Relaxed crystal structures

ZnTi3N2 (P63/mmc), relaxed in r2SCAN:
{"group": "P6_3/mmc", "cell": {"a": 3.024, "c": 17.977}, "sites": [["Zn", "2b", 0, 0, 0.25], ["Ti", "2a", 0, 0, 0], ["Ti", "4f", "1/3", "2/3", 0.1281], ["N", "4f", "1/3", "2/3", 0.5699]]}

Ti6ZnGa (P-6m2), relaxed in r2SCAN:
{"group": "P-6m2", "cell": {"a": 2.906, "c": 18.42}, "sites": [["Zn", "1a", 0, 0, 0], ["Ti", "2h", "1/3", "2/3", 0.1254], ["Ti", "2g", 0, 0, 0.2502], ["Ti", "2i", "2/3", "1/3", 0.3773], ["Ga", "1b", 0, 0, 0.5]]}

HfTi2AlN (Cmcm), relaxed in r2SCAN:
{"group": "Cmcm", "cell": {"a": 3.123, "b": 10.782, "c": 8.762}, "sites": [["Hf", "4c", 0, 0.0387, 0.25], ["Ti", "8f", 0, 0.3739, 0.0318], ["Al", "4c", 0, 0.7561, 0.25], ["N", "4a", 0, 0, 0]]}

Ti2NbZn (I4/mmm), relaxed in r2SCAN:
{"group": "I4/mmm", "cell": {"a": 3.967, "c": 8.346}, "sites": [["Ti", "4d", 0, 0.5, 0.25], ["Nb", "2a", 0, 0, 0], ["Zn", "2b", 0, 0, 0.5]]}

Ti2NbZn (Fm-3m), relaxed in r2SCAN:
{"group": "Fm-3m", "cell": {"a": 6.388}, "sites": [["Ti", "8c", 0.25, 0.25, 0.25], ["Nb", "4a", 0, 0, 0], ["Zn", "4b", 0.5, 0.5, 0.5]]}
